Relaxed structures from a DFT study of a Si dangling bond (backed by three C) near the interface of SiO2 on 4H-SiC(11-20)

They can include metastable forms and reference structures, such as a clean host or a free molecule. Learned potentials proposed many of the starting structures, and made any amorphous part.

A reaction's end (C80H5O57Si106, net moment 1 μB), relaxed in r2SCAN:
248
Lattice="10.6618 0 0 0 10.0772 0 0.455 0.5969 26.1351" pbc="T T T"
C 8.103 2.121 0.52
Si 2.805 0.163 0.616
C 2.825 2.087 0.582
C 6.418 9.527 0.613
Si 8.119 0.219 0.709
Si 4.571 5.199 0.721
C 4.552 7.087 0.661
C 10.05 7.229 0.737
Si 6.343 7.632 0.66
Si 1.02 2.642 0.767
Si 6.33 2.732 0.767
C 0.932 4.538 0.774
C 6.335 4.604 0.812
Si 9.919 5.36 0.78
C 1.086 9.522 0.751
Si 1.175 7.677 0.884
Si 9.02 2.736 2.133
Si 0.126 0.179 2.22
Si 5.447 0.157 2.159
Si 3.697 2.676 2.182
C 3.684 4.56 2.239
C 7.27 7.115 2.218
Si 3.718 7.721 2.249
Si 9.046 7.778 2.23
C 3.674 9.624 2.191
C 9.014 9.665 2.225
C 5.461 2.045 2.256
C 0.119 2.063 2.259
C 9.026 4.627 2.264
Si 1.91 5.17 2.285
Si 7.248 5.231 2.304
C 1.982 7.04 2.368
Si 2.8 0.174 3.744
C 2.793 2.066 3.736
C 8.133 2.094 3.717
C 6.356 9.622 3.721
Si 8.127 0.201 3.755
Si 1.011 2.686 3.791
Si 6.35 2.688 3.78
C 1.016 4.568 3.815
C 6.348 4.579 3.81
Si 4.577 5.206 3.78
Si 9.909 5.219 3.803
C 4.611 7.106 3.773
C 9.914 7.121 3.78
Si 1.035 7.725 3.82
Si 6.379 7.738 3.762
C 1.027 9.615 3.76
Si 0.132 0.173 5.305
Si 5.463 0.172 5.282
C 0.127 2.064 5.322
C 5.463 2.065 5.312
Si 3.684 2.688 5.289
Si 9.016 2.698 5.289
C 3.687 4.578 5.315
C 9.018 4.585 5.328
Si 1.912 5.208 5.336
Si 7.242 5.213 5.333
C 1.921 7.104 5.345
C 7.252 7.11 5.307
Si 3.699 7.729 5.306
Si 9.023 7.739 5.314
C 3.688 9.618 5.288
C 9.013 9.63 5.296
Si 2.798 0.171 6.833
Si 8.127 0.177 6.838
C 2.794 2.066 6.83
C 8.125 2.071 6.834
C 4.584 7.104 6.84
Si 6.358 7.732 6.842
C 1.019 9.62 6.847
C 6.35 9.62 6.829
Si 1.016 2.69 6.86
Si 6.348 2.691 6.853
C 1.022 4.579 6.87
C 6.352 4.58 6.864
Si 4.578 5.21 6.853
Si 9.909 5.214 6.86
C 9.913 7.11 6.852
Si 1.028 7.731 6.867
C 5.458 2.066 8.392
C 10.787 2.069 8.403
Si 3.68 2.688 8.373
Si 9.011 2.693 8.383
C 3.688 4.577 8.39
C 9.02 4.581 8.392
Si 1.913 5.21 8.404
Si 7.244 5.211 8.396
C 1.917 7.106 8.399
C 7.248 7.106 8.379
Si 3.693 7.727 8.375
Si 9.023 7.733 8.387
C 3.683 9.616 8.374
C 9.012 9.622 8.379
Si 5.459 10.248 8.375
Si 10.789 10.252 8.389
C 2.785 2.06 9.9
C 8.117 2.067 9.923
Si 1.011 2.692 9.949
Si 6.342 2.689 9.938
C 1.027 4.579 9.945
C 6.357 4.577 9.935
Si 4.582 5.205 9.927
Si 9.914 5.211 9.925
C 4.589 7.099 9.9
C 9.92 7.107 9.922
Si 1.03 7.732 9.933
Si 6.364 7.729 9.915
C 1.011 9.624 9.931
C 6.344 9.619 9.917
Si 2.789 10.244 9.914
Si 8.121 10.249 9.918
Si 3.668 2.682 11.433
C 7.277 7.105 11.444
Si 3.701 7.714 11.429
C 5.442 2.067 11.483
C 10.769 2.082 11.509
Si 8.999 2.693 11.463
C 3.693 4.563 11.465
C 9.031 4.581 11.459
Si 1.926 5.211 11.482
Si 7.253 5.208 11.468
C 1.926 7.105 11.463
Si 9.048 7.737 11.462
C 3.675 9.604 11.452
C 9.004 9.623 11.455
Si 5.44 10.252 11.456
Si 10.78 10.26 11.475
C 2.726 2.03 12.907
C 4.646 7.038 12.9
C 8.078 2.049 12.996
Si 6.323 2.687 13.045
C 6.373 4.57 13.024
Si 4.594 5.16 13.007
Si 9.945 5.232 12.976
C 9.95 7.115 13.008
Si 1.069 7.745 13.016
Si 6.381 7.74 12.956
C 0.996 9.62 13.012
C 6.303 9.63 12.989
Si 2.764 10.228 12.987
Si 8.081 10.229 12.989
Si 1.011 2.725 13.063
C 1.078 4.622 13.056
Si 3.558 2.602 14.428
Si 8.968 2.731 14.445
Si 3.854 7.677 14.401
C 9.031 4.611 14.485
Si 7.28 5.299 14.503
C 2.071 7.209 14.539
C 7.256 7.159 14.504
Si 9.015 7.704 14.533
C 3.72 9.519 14.474
C 8.983 9.559 14.47
Si 10.693 10.218 14.515
C 5.346 2.035 14.581
C 10.713 2.038 14.582
C 3.719 4.505 14.602
Si 1.984 5.33 14.61
Si 5.445 10.217 14.583
H 8.492 9.938 15.374
O 4.752 7.261 15.741
O 0.954 5.066 15.839
O 3.05 9.495 15.795
O 6.194 9.461 15.842
O 5.471 2.688 15.896
O 6.427 5.004 15.866
Si 10.007 5.316 15.925
O 9.692 6.926 15.861
O 0.549 9.461 15.868
O 8.45 2.335 15.969
O 0.338 2.448 15.981
Si 4.981 4.278 16.003
Si 6.291 7.813 15.978
Si 1.781 8.413 15.966
Si 9.687 2.805 16.942
O 9.594 4.423 17.228
O 4.349 4.621 17.436
O 6.943 7.465 17.428
O 1.666 7.617 17.357
H 2.391 1.12 17.46
H 1.772 1.169 17.864
O 9.703 2.054 18.339
Si 7.176 8.096 18.918
Si 4.547 4.31 19.001
Si 1.733 7.819 18.957
O 8.617 8.849 18.968
O 5.877 9.034 19.146
O 3.299 8.108 19.225
O 3.943 2.874 19.333
O 6.117 4.322 19.358
O 0.626 8.936 19.355
O 3.838 10.485 19.685
O 1.412 6.499 19.85
Si 9.319 2.109 19.906
O 3.775 5.393 19.893
Si 4.441 9.034 19.878
Si 9.829 9.205 20.005
O 7.768 2.454 20.128
O 7.204 7.061 20.153
Si 3.307 1.764 20.285
O 1.704 1.937 20.282
O 9.666 0.656 20.471
Si 6.881 3.691 20.641
O 10.176 3.204 20.725
Si 2.477 5.716 20.798
Si 0.995 2.968 21.307
O 7.754 4.849 21.334
O 1.775 4.383 21.363
O 9.724 8.395 21.39
O 4.628 8.619 21.426
Si 7.184 6.332 21.598
O 5.816 3.234 21.743
O 3.693 1.829 21.851
O 3.022 6.602 22.047
O 5.667 6.327 22.18
Si 4.425 7.345 22.399
Si 5.006 2.222 22.683
O 8.116 6.992 22.743
O 1.001 2.307 22.793
Si 8.988 8.348 22.82
O 5.896 0.926 22.989
O 7.989 9.575 23.13
Si 7.192 0.662 23.92
O 8.079 2.027 23.925
O 4.428 7.882 23.919
O 10.135 8.28 23.967
O 4.569 2.929 24.055
O 10.041 3.783 24.055
Si 0.857 3.139 24.167
O 2.23 4.02 24.335
O 7.59 4.564 24.434
Si 8.642 3.306 24.744
Si 3.643 3.678 25.125
Si 3.967 8.353 25.381
Si 10.304 8.984 25.404
O 6.476 10.475 25.38
O 4.311 5.111 25.536
Si 7.765 5.8 25.502
O 7.446 7.424 25.463
O 0.971 9.959 25.524
O 3.874 9.993 25.477
O 9.151 10.119 25.523
O 0.76 2.456 25.637
H 6.016 2.885 25.741
O 9.375 5.66 25.679
O 2.477 7.747 25.702
H 1.914 5.533 26.04

A reaction's end (C80H5O57Si106, net moment 1 μB), relaxed in r2SCAN:
248
Lattice="10.6618 0 0 0 10.0772 0 0.455 0.5969 26.1351" pbc="T T T"
C 8.103 2.12 0.518
Si 2.804 0.162 0.616
C 2.824 2.085 0.582
C 6.418 9.526 0.61
Si 8.119 0.218 0.708
Si 4.571 5.195 0.717
C 4.552 7.084 0.657
C 10.05 7.228 0.736
Si 6.343 7.63 0.658
Si 1.02 2.64 0.766
Si 6.33 2.731 0.764
C 0.932 4.537 0.774
C 6.336 4.602 0.811
Si 9.92 5.359 0.779
C 1.086 9.52 0.751
Si 1.175 7.675 0.883
Si 9.02 2.736 2.132
Si 0.126 0.178 2.22
Si 5.448 0.156 2.158
Si 3.697 2.675 2.182
C 3.684 4.558 2.236
C 7.27 7.114 2.217
Si 3.719 7.719 2.247
Si 9.046 7.777 2.229
C 3.674 9.623 2.191
C 9.014 9.664 2.224
C 5.462 2.044 2.254
C 0.119 2.062 2.258
C 9.027 4.627 2.263
Si 1.911 5.169 2.284
Si 7.249 5.23 2.303
C 1.982 7.039 2.368
Si 2.801 0.173 3.745
C 2.794 2.065 3.737
C 8.133 2.094 3.716
C 6.357 9.621 3.721
Si 8.128 0.2 3.755
Si 1.012 2.686 3.791
Si 6.351 2.688 3.779
C 1.016 4.567 3.814
C 6.349 4.578 3.809
Si 4.577 5.205 3.779
Si 9.91 5.218 3.802
C 4.611 7.105 3.772
C 9.915 7.12 3.78
Si 1.036 7.725 3.82
Si 6.379 7.738 3.761
C 1.027 9.615 3.76
Si 0.133 0.173 5.306
Si 5.464 0.172 5.282
C 0.128 2.064 5.323
C 5.464 2.065 5.312
Si 3.685 2.688 5.29
Si 9.017 2.698 5.289
C 3.687 4.578 5.315
C 9.018 4.585 5.328
Si 1.913 5.208 5.336
Si 7.242 5.213 5.333
C 1.922 7.104 5.345
C 7.253 7.11 5.307
Si 3.699 7.729 5.306
Si 9.024 7.739 5.314
C 3.688 9.618 5.289
C 9.013 9.63 5.297
Si 2.799 0.171 6.835
Si 8.128 0.177 6.838
C 2.796 2.066 6.832
C 8.126 2.071 6.835
C 4.584 7.105 6.841
Si 6.359 7.732 6.842
C 1.02 9.62 6.848
C 6.351 9.62 6.83
Si 1.018 2.69 6.861
Si 6.349 2.691 6.853
C 1.023 4.579 6.87
C 6.353 4.58 6.864
Si 4.579 5.21 6.853
Si 9.91 5.214 6.86
C 9.913 7.111 6.852
Si 1.029 7.731 6.868
C 5.459 2.067 8.393
C 10.788 2.069 8.405
Si 3.681 2.689 8.375
Si 9.013 2.694 8.384
C 3.69 4.577 8.39
C 9.021 4.582 8.392
Si 1.915 5.21 8.404
Si 7.245 5.212 8.396
C 1.918 7.107 8.399
C 7.249 7.107 8.38
Si 3.695 7.728 8.376
Si 9.024 7.733 8.387
C 3.684 9.617 8.376
C 9.014 9.622 8.38
Si 5.461 10.249 8.377
Si 10.791 10.252 8.39
C 2.787 2.061 9.905
C 8.12 2.069 9.924
Si 6.343 2.69 9.939
C 1.028 4.58 9.945
C 6.359 4.579 9.935
Si 4.583 5.207 9.928
Si 9.915 5.212 9.924
C 4.59 7.101 9.902
C 9.921 7.108 9.922
Si 1.031 7.733 9.934
Si 6.365 7.731 9.915
C 1.012 9.625 9.933
C 6.345 9.62 9.919
Si 2.791 10.245 9.918
Si 8.123 10.25 9.919
Si 1.013 2.693 9.951
Si 3.667 2.682 11.438
C 7.278 7.107 11.445
Si 3.703 7.715 11.432
C 5.444 2.069 11.484
C 10.773 2.083 11.514
Si 9.002 2.694 11.464
C 3.695 4.565 11.465
C 9.033 4.582 11.459
Si 1.928 5.212 11.482
Si 7.256 5.21 11.467
C 1.928 7.107 11.464
Si 9.049 7.738 11.462
C 3.677 9.606 11.458
C 9.006 9.625 11.456
Si 5.442 10.254 11.459
Si 10.782 10.261 11.477
C 2.735 2.037 12.919
C 4.647 7.038 12.905
C 8.083 2.05 12.997
Si 6.329 2.69 13.043
C 6.377 4.573 13.024
Si 4.596 5.161 13.01
Si 9.948 5.234 12.975
C 9.952 7.117 13.007
Si 1.071 7.746 13.017
Si 6.382 7.741 12.958
C 0.997 9.622 13.014
C 6.304 9.632 12.992
Si 2.764 10.235 12.994
Si 8.082 10.23 12.991
Si 1.017 2.727 13.066
C 1.079 4.624 13.055
Si 3.566 2.596 14.445
Si 8.971 2.733 14.446
Si 3.856 7.681 14.405
C 9.035 4.613 14.484
Si 7.284 5.302 14.503
C 2.073 7.208 14.538
C 7.26 7.162 14.505
Si 9.019 7.705 14.534
C 3.72 9.522 14.485
C 8.985 9.56 14.472
Si 10.695 10.219 14.518
C 5.354 2.041 14.572
C 10.715 2.039 14.59
C 3.722 4.5 14.597
Si 1.99 5.328 14.607
Si 5.448 10.222 14.588
H 8.493 9.938 15.377
H 2.866 2.081 15.64
O 4.757 7.261 15.741
O 0.958 5.057 15.835
O 3.059 9.477 15.812
O 6.198 9.464 15.844
O 5.466 2.694 15.888
O 6.433 5.007 15.866
Si 10.012 5.315 15.923
O 9.699 6.926 15.859
O 0.557 9.465 15.87
O 8.442 2.341 15.967
O 0.328 2.437 15.998
Si 4.985 4.287 15.999
Si 6.294 7.816 15.979
Si 1.782 8.406 15.969
Si 9.672 2.806 16.949
O 9.593 4.426 17.227
O 4.354 4.62 17.435
O 6.942 7.476 17.433
O 1.658 7.604 17.355
H 2.032 1.198 17.568
O 9.668 2.061 18.347
Si 7.172 8.111 18.92
Si 4.553 4.286 18.996
Si 1.735 7.797 18.955
O 8.616 8.861 18.972
O 5.868 9.05 19.148
O 3.312 8.048 19.218
O 3.986 2.826 19.301
O 6.121 4.317 19.361
O 0.635 8.923 19.358
O 3.746 10.44 19.641
O 1.404 6.478 19.844
Si 9.311 2.107 19.919
O 3.757 5.337 19.904
Si 4.421 9.021 19.862
Si 9.837 9.204 20.005
O 7.759 2.442 20.163
O 7.201 7.073 20.153
Si 3.301 1.746 20.255
O 1.706 1.974 20.259
O 9.683 0.655 20.473
O 10.168 3.203 20.735
Si 6.875 3.691 20.652
Si 2.47 5.704 20.802
Si 0.991 2.973 21.31
O 7.747 4.856 21.334
O 1.755 4.392 21.396
O 9.727 8.391 21.388
O 4.612 8.634 21.418
Si 7.181 6.34 21.596
O 3.709 1.793 21.817
O 5.801 3.249 21.753
O 3.02 6.608 22.034
O 5.662 6.341 22.172
Si 4.418 7.357 22.391
Si 5 2.211 22.672
O 8.114 6.994 22.742
O 1.008 2.297 22.792
Si 8.991 8.348 22.819
O 5.903 0.925 22.981
O 7.994 9.576 23.127
Si 7.195 0.662 23.917
O 8.08 2.027 23.924
O 4.422 7.889 23.913
O 4.545 2.904 24.046
O 10.043 3.778 24.049
O 10.137 8.278 23.966
Si 0.859 3.133 24.165
O 2.227 4.02 24.338
O 7.592 4.563 24.432
Si 8.645 3.305 24.743
Si 3.64 3.67 25.123
Si 3.966 8.353 25.379
Si 10.305 8.982 25.403
O 6.477 10.473 25.376
O 4.316 5.101 25.531
Si 7.767 5.798 25.5
O 7.448 7.422 25.462
O 0.972 9.957 25.524
O 3.874 9.992 25.478
O 9.152 10.118 25.522
O 0.759 2.453 25.636
H 6.015 2.885 25.737
O 9.377 5.656 25.677
O 2.476 7.746 25.701
H 1.915 5.531 26.039

A reaction's end (C80H5O57Si106, net moment 1 μB), relaxed in r2SCAN:
248
Lattice="10.6618 0 0 0 10.0772 0 0.455 0.5969 26.1351" pbc="T T T"
C 8.105 2.12 0.518
Si 2.805 0.162 0.616
C 2.825 2.085 0.582
C 6.42 9.525 0.612
Si 8.121 0.218 0.709
Si 4.572 5.195 0.716
C 4.553 7.084 0.657
C 10.051 7.228 0.737
Si 6.344 7.63 0.658
Si 1.021 2.64 0.766
Si 6.331 2.73 0.764
C 0.934 4.537 0.773
C 6.337 4.602 0.81
Si 9.921 5.359 0.779
C 1.087 9.52 0.751
Si 1.176 7.676 0.883
Si 9.021 2.736 2.132
Si 0.127 0.178 2.22
Si 5.449 0.157 2.157
Si 3.698 2.675 2.181
C 3.685 4.559 2.236
C 7.27 7.114 2.217
Si 3.719 7.719 2.247
Si 9.047 7.778 2.229
C 3.675 9.623 2.191
C 9.015 9.665 2.224
C 5.462 2.045 2.253
C 0.12 2.062 2.258
C 9.027 4.627 2.263
Si 1.912 5.169 2.284
Si 7.249 5.23 2.303
C 1.983 7.04 2.368
Si 2.801 0.173 3.744
C 2.794 2.066 3.736
C 8.134 2.094 3.716
C 6.357 9.622 3.72
Si 8.128 0.201 3.754
Si 1.012 2.686 3.791
Si 6.351 2.688 3.779
C 1.017 4.568 3.814
C 6.349 4.579 3.808
Si 4.577 5.206 3.778
Si 9.91 5.219 3.802
C 4.611 7.105 3.772
C 9.915 7.121 3.78
Si 1.036 7.726 3.82
Si 6.379 7.738 3.761
C 1.027 9.615 3.76
Si 0.133 0.174 5.305
Si 5.464 0.173 5.281
C 0.128 2.065 5.322
C 5.463 2.066 5.311
Si 3.684 2.689 5.289
Si 9.016 2.699 5.289
C 3.687 4.579 5.314
C 9.018 4.586 5.327
Si 1.912 5.209 5.336
Si 7.242 5.214 5.332
C 1.921 7.105 5.345
C 7.252 7.111 5.307
Si 3.699 7.73 5.306
Si 9.023 7.74 5.313
C 3.688 9.619 5.288
C 9.013 9.631 5.296
Si 2.798 0.173 6.834
Si 8.127 0.178 6.838
C 2.794 2.068 6.83
C 8.125 2.072 6.834
C 4.583 7.106 6.84
Si 6.358 7.733 6.841
C 1.019 9.621 6.848
C 6.35 9.621 6.829
Si 1.016 2.692 6.86
Si 6.348 2.692 6.852
C 1.022 4.58 6.87
C 6.352 4.581 6.864
Si 4.577 5.211 6.852
Si 9.909 5.215 6.86
C 9.913 7.112 6.852
Si 1.028 7.733 6.867
C 5.458 2.068 8.392
C 10.787 2.071 8.403
Si 3.679 2.69 8.373
Si 9.011 2.695 8.384
C 3.688 4.579 8.39
C 9.019 4.584 8.391
Si 1.913 5.212 8.404
Si 7.244 5.214 8.396
C 1.917 7.109 8.399
C 7.248 7.109 8.379
Si 3.693 7.73 8.375
Si 9.023 7.735 8.387
C 3.683 9.618 8.375
C 9.012 9.624 8.379
Si 5.459 10.251 8.376
Si 10.789 10.254 8.39
C 2.785 2.064 9.902
C 8.117 2.071 9.924
Si 6.341 2.692 9.938
C 1.026 4.582 9.944
C 6.357 4.581 9.935
Si 4.581 5.209 9.928
Si 9.913 5.214 9.924
C 4.588 7.102 9.901
C 9.919 7.11 9.922
Si 1.029 7.735 9.933
Si 6.363 7.732 9.915
C 1.01 9.627 9.932
C 6.343 9.622 9.918
Si 2.789 10.248 9.916
Si 8.121 10.252 9.918
Si 1.011 2.695 9.95
Si 3.668 2.686 11.434
C 7.275 7.109 11.444
Si 3.7 7.718 11.43
C 5.441 2.071 11.483
C 10.769 2.086 11.512
Si 8.998 2.697 11.464
C 3.691 4.567 11.466
C 9.03 4.585 11.458
Si 1.924 5.215 11.482
Si 7.252 5.212 11.468
C 1.924 7.109 11.464
Si 9.046 7.74 11.462
C 3.674 9.608 11.454
C 9.003 9.627 11.456
Si 5.439 10.256 11.457
Si 10.779 10.264 11.477
C 2.726 2.034 12.909
C 4.644 7.043 12.903
C 8.079 2.053 12.998
Si 6.322 2.692 13.045
C 6.37 4.574 13.024
Si 4.592 5.166 13.009
Si 9.944 5.236 12.975
C 9.948 7.119 13.008
Si 1.068 7.75 13.017
Si 6.379 7.745 12.956
C 0.994 9.625 13.015
C 6.301 9.635 12.991
Si 2.762 10.233 12.991
Si 8.08 10.233 12.99
Si 1.011 2.729 13.067
C 1.077 4.627 13.055
Si 3.558 2.606 14.431
Si 8.969 2.735 14.448
Si 3.853 7.684 14.404
C 9.026 4.616 14.481
Si 7.277 5.305 14.502
C 2.07 7.215 14.539
C 7.253 7.166 14.504
Si 9.012 7.71 14.533
C 3.716 9.526 14.481
C 8.982 9.565 14.471
Si 10.692 10.223 14.52
C 5.346 2.041 14.58
C 10.716 2.042 14.59
C 3.717 4.511 14.606
Si 1.982 5.336 14.608
Si 5.443 10.223 14.585
H 8.489 9.943 15.375
O 4.75 7.268 15.744
O 0.941 5.073 15.829
O 3.044 9.503 15.803
O 6.193 9.468 15.843
O 5.479 2.694 15.893
O 6.426 5.014 15.866
Si 9.995 5.322 15.919
O 9.685 6.933 15.862
O 0.547 9.467 15.876
O 8.451 2.34 15.971
O 0.342 2.44 15.996
Si 4.984 4.281 16.006
Si 6.289 7.82 15.98
Si 1.779 8.417 15.968
Si 9.685 2.809 16.948
O 9.581 4.43 17.221
O 4.36 4.613 17.445
O 6.94 7.48 17.432
O 1.664 7.608 17.352
H 1.455 4.243 18.152
O 9.679 2.063 18.346
H 1.648 3.554 18.351
Si 7.176 8.11 18.921
Si 4.561 4.275 19.004
Si 1.744 7.791 18.954
O 8.624 8.854 18.971
O 3.324 8.032 19.213
O 5.875 9.052 19.152
O 4.007 2.809 19.314
O 6.131 4.311 19.363
O 0.646 8.917 19.359
O 3.733 10.426 19.63
O 1.414 6.472 19.843
Si 9.32 2.104 19.918
O 3.769 5.326 19.915
Si 4.424 9.014 19.859
Si 9.846 9.198 20.003
O 7.769 2.438 20.167
O 7.203 7.07 20.152
Si 3.313 1.731 20.264
O 1.718 1.959 20.268
O 9.692 0.65 20.467
O 10.178 3.197 20.736
Si 6.883 3.687 20.656
Si 2.476 5.696 20.803
Si 1 2.965 21.312
O 7.752 4.854 21.338
O 1.763 4.385 21.402
O 9.736 8.387 21.387
O 4.611 8.633 21.417
Si 7.184 6.338 21.596
O 3.723 1.772 21.823
O 5.808 3.243 21.756
O 3.023 6.605 22.035
O 5.666 6.342 22.173
Si 4.42 7.356 22.391
Si 5.01 2.204 22.677
O 8.118 6.994 22.741
O 1.014 2.291 22.795
Si 8.998 8.345 22.817
O 5.914 0.92 22.985
O 8.004 9.575 23.127
Si 7.205 0.659 23.92
O 8.088 2.026 23.925
O 4.423 7.889 23.913
O 4.547 2.9 24.046
O 10.047 3.778 24.048
O 10.142 8.275 23.967
Si 0.862 3.132 24.165
O 2.23 4.019 24.338
O 7.595 4.562 24.432
Si 8.649 3.306 24.743
Si 3.643 3.669 25.123
Si 3.967 8.353 25.378
Si 10.307 8.981 25.404
O 6.482 10.472 25.377
O 4.319 5.1 25.529
Si 7.769 5.798 25.5
O 7.45 7.422 25.462
O 0.972 9.958 25.524
O 3.876 9.993 25.478
O 9.152 10.116 25.522
O 0.761 2.453 25.637
H 6.018 2.884 25.737
O 9.379 5.656 25.677
O 2.477 7.746 25.701
H 1.916 5.531 26.039

A reaction's end (C80H5O57Si106, net moment 1 μB), relaxed in r2SCAN:
248
Lattice="10.6618 0 0 0 10.0772 0 0.455 0.5969 26.1351" pbc="T T T"
C 8.104 2.12 0.517
Si 2.804 0.162 0.617
C 2.822 2.084 0.584
C 6.419 9.526 0.607
Si 8.12 0.218 0.706
Si 4.572 5.193 0.713
C 4.552 7.083 0.654
C 10.05 7.228 0.735
Si 6.343 7.63 0.655
Si 1.018 2.64 0.765
Si 6.33 2.731 0.762
C 0.933 4.537 0.773
C 6.337 4.603 0.809
Si 9.921 5.359 0.779
C 1.086 9.52 0.751
Si 1.175 7.675 0.883
Si 9.021 2.736 2.132
Si 0.126 0.178 2.22
Si 5.449 0.157 2.155
Si 3.697 2.675 2.182
C 3.685 4.559 2.234
C 7.27 7.115 2.215
Si 3.72 7.719 2.245
Si 9.047 7.778 2.228
C 3.675 9.623 2.19
C 9.014 9.665 2.223
C 5.462 2.045 2.252
C 0.119 2.062 2.258
C 9.028 4.627 2.262
Si 1.912 5.169 2.283
Si 7.249 5.23 2.301
C 1.983 7.039 2.367
Si 2.802 0.173 3.744
C 2.795 2.066 3.737
C 8.134 2.094 3.716
C 6.358 9.622 3.719
Si 8.128 0.201 3.754
Si 1.013 2.686 3.791
Si 6.352 2.688 3.778
C 1.018 4.568 3.814
C 6.35 4.579 3.807
Si 4.579 5.205 3.777
Si 9.911 5.219 3.801
C 4.612 7.105 3.77
C 9.916 7.121 3.778
Si 1.037 7.725 3.819
Si 6.38 7.738 3.759
C 1.028 9.615 3.76
Si 0.135 0.174 5.306
Si 5.466 0.173 5.281
C 0.13 2.065 5.323
C 5.465 2.066 5.311
Si 3.686 2.689 5.29
Si 9.018 2.699 5.289
C 3.689 4.579 5.314
C 9.02 4.586 5.327
Si 1.914 5.209 5.336
Si 7.244 5.214 5.331
C 1.923 7.104 5.344
C 7.254 7.111 5.305
Si 3.701 7.73 5.305
Si 9.025 7.74 5.313
C 3.69 9.618 5.288
C 9.015 9.631 5.295
Si 2.8 0.173 6.834
Si 8.13 0.178 6.838
C 2.797 2.067 6.832
C 8.129 2.072 6.834
C 4.586 7.106 6.839
Si 6.361 7.733 6.84
C 1.022 9.621 6.848
C 6.353 9.621 6.828
Si 1.02 2.692 6.862
Si 6.351 2.692 6.852
C 1.025 4.58 6.87
C 6.356 4.581 6.863
Si 4.581 5.211 6.852
Si 9.912 5.215 6.859
C 9.915 7.112 6.85
Si 1.03 7.733 6.867
C 5.461 2.068 8.391
C 10.791 2.071 8.407
Si 3.683 2.69 8.375
Si 9.016 2.695 8.384
C 3.692 4.579 8.39
C 9.024 4.584 8.391
Si 1.917 5.212 8.404
Si 7.248 5.214 8.395
C 1.921 7.108 8.399
C 7.252 7.109 8.378
Si 3.697 7.729 8.375
Si 9.027 7.735 8.386
C 3.686 9.618 8.375
C 9.016 9.624 8.379
Si 5.463 10.251 8.375
Si 10.793 10.254 8.391
C 2.789 2.062 9.905
C 8.123 2.071 9.924
Si 6.347 2.692 9.936
C 1.032 4.582 9.945
C 6.363 4.581 9.934
Si 4.587 5.207 9.928
Si 9.92 5.214 9.923
C 4.593 7.101 9.9
C 9.924 7.11 9.921
Si 1.034 7.735 9.934
Si 6.368 7.732 9.913
C 1.014 9.627 9.934
C 6.348 9.622 9.916
Si 2.793 10.247 9.917
Si 8.126 10.252 9.918
Si 1.015 2.694 9.958
Si 3.671 2.681 11.438
C 7.281 7.11 11.443
Si 3.706 7.716 11.43
C 5.446 2.071 11.478
C 10.778 2.087 11.525
Si 9.008 2.696 11.465
C 3.7 4.565 11.466
C 9.039 4.585 11.457
Si 1.932 5.214 11.482
Si 7.262 5.213 11.466
C 1.931 7.108 11.463
Si 9.052 7.741 11.461
C 3.679 9.604 11.454
C 9.008 9.628 11.456
Si 5.444 10.256 11.455
Si 10.784 10.266 11.48
C 2.74 2.028 12.915
C 4.651 7.043 12.903
C 8.081 2.053 12.993
Si 6.326 2.693 13.036
C 6.385 4.577 13.021
Si 4.608 5.168 13.007
Si 9.954 5.235 12.973
C 9.954 7.118 13.007
Si 1.075 7.746 13.017
Si 6.384 7.747 12.955
C 1 9.622 13.016
C 6.304 9.636 12.99
Si 2.769 10.231 12.992
Si 8.082 10.232 12.988
Si 1.029 2.732 13.098
C 1.085 4.629 13.056
Si 3.539 2.622 14.444
Si 8.956 2.738 14.445
Si 3.859 7.681 14.405
C 9.039 4.616 14.481
Si 7.29 5.309 14.501
C 2.075 7.208 14.539
C 7.26 7.167 14.502
Si 9.018 7.705 14.531
C 3.722 9.523 14.483
C 8.982 9.558 14.47
Si 10.69 10.21 14.518
C 10.687 2.023 14.604
C 5.354 2.051 14.568
C 3.751 4.523 14.601
Si 1.996 5.325 14.611
Si 5.446 10.231 14.584
H 1.956 2.994 15.127
H 8.491 9.937 15.375
H 3.022 1.946 15.695
O 4.759 7.267 15.744
O 0.957 5.064 15.843
O 3.053 9.489 15.808
O 6.198 9.473 15.84
O 5.508 2.707 15.87
O 6.453 5.025 15.876
Si 10.009 5.317 15.923
O 9.695 6.928 15.859
O 0.554 9.462 15.872
O 0.286 2.393 16.033
O 8.406 2.357 15.962
Si 5.011 4.291 15.997
Si 6.296 7.826 15.977
Si 1.783 8.408 15.964
Si 9.625 2.808 16.961
O 9.582 4.43 17.226
O 4.371 4.608 17.435
O 6.943 7.492 17.433
O 1.663 7.605 17.35
O 9.595 2.07 18.361
Si 7.17 8.123 18.922
Si 4.563 4.264 18.995
Si 1.74 7.782 18.95
O 8.616 8.871 18.978
O 3.322 8.015 19.217
O 5.864 9.06 19.153
O 4.006 2.795 19.282
O 6.131 4.296 19.367
O 0.643 8.91 19.359
O 3.695 10.416 19.61
O 1.407 6.458 19.831
Si 9.293 2.102 19.944
O 3.757 5.302 19.907
Si 4.41 9.017 19.854
Si 9.846 9.2 20.006
O 7.201 7.076 20.148
Si 3.298 1.732 20.24
O 1.708 1.993 20.243
O 7.746 2.418 20.235
O 9.705 0.653 20.476
O 10.164 3.203 20.738
Si 6.865 3.687 20.679
Si 2.471 5.695 20.797
Si 0.989 2.974 21.308
O 7.74 4.859 21.343
O 1.747 4.396 21.408
O 9.734 8.386 21.388
O 4.597 8.649 21.416
Si 7.178 6.347 21.594
O 3.717 1.762 21.798
O 5.773 3.272 21.773
O 3.02 6.611 22.021
O 5.659 6.357 22.164
Si 4.412 7.367 22.385
Si 4.99 2.2 22.672
O 8.112 6.999 22.741
O 1.014 2.294 22.788
Si 8.995 8.348 22.818
O 5.912 0.926 22.971
O 8.002 9.58 23.123
Si 7.2 0.664 23.913
O 8.084 2.029 23.922
O 4.414 7.893 23.909
O 4.521 2.873 24.05
O 10.045 3.776 24.044
O 10.139 8.277 23.966
Si 0.86 3.132 24.162
O 2.225 4.022 24.338
O 7.594 4.564 24.43
Si 8.647 3.307 24.741
Si 3.636 3.665 25.125
Si 3.965 8.354 25.377
Si 10.306 8.982 25.403
O 6.48 10.473 25.371
O 4.322 5.093 25.526
Si 7.769 5.798 25.499
O 7.45 7.422 25.46
O 0.972 9.957 25.523
O 3.874 9.993 25.478
O 9.153 10.118 25.52
O 0.76 2.453 25.634
H 6.016 2.886 25.734
O 9.379 5.655 25.676
O 2.476 7.746 25.701
H 1.915 5.53 26.038
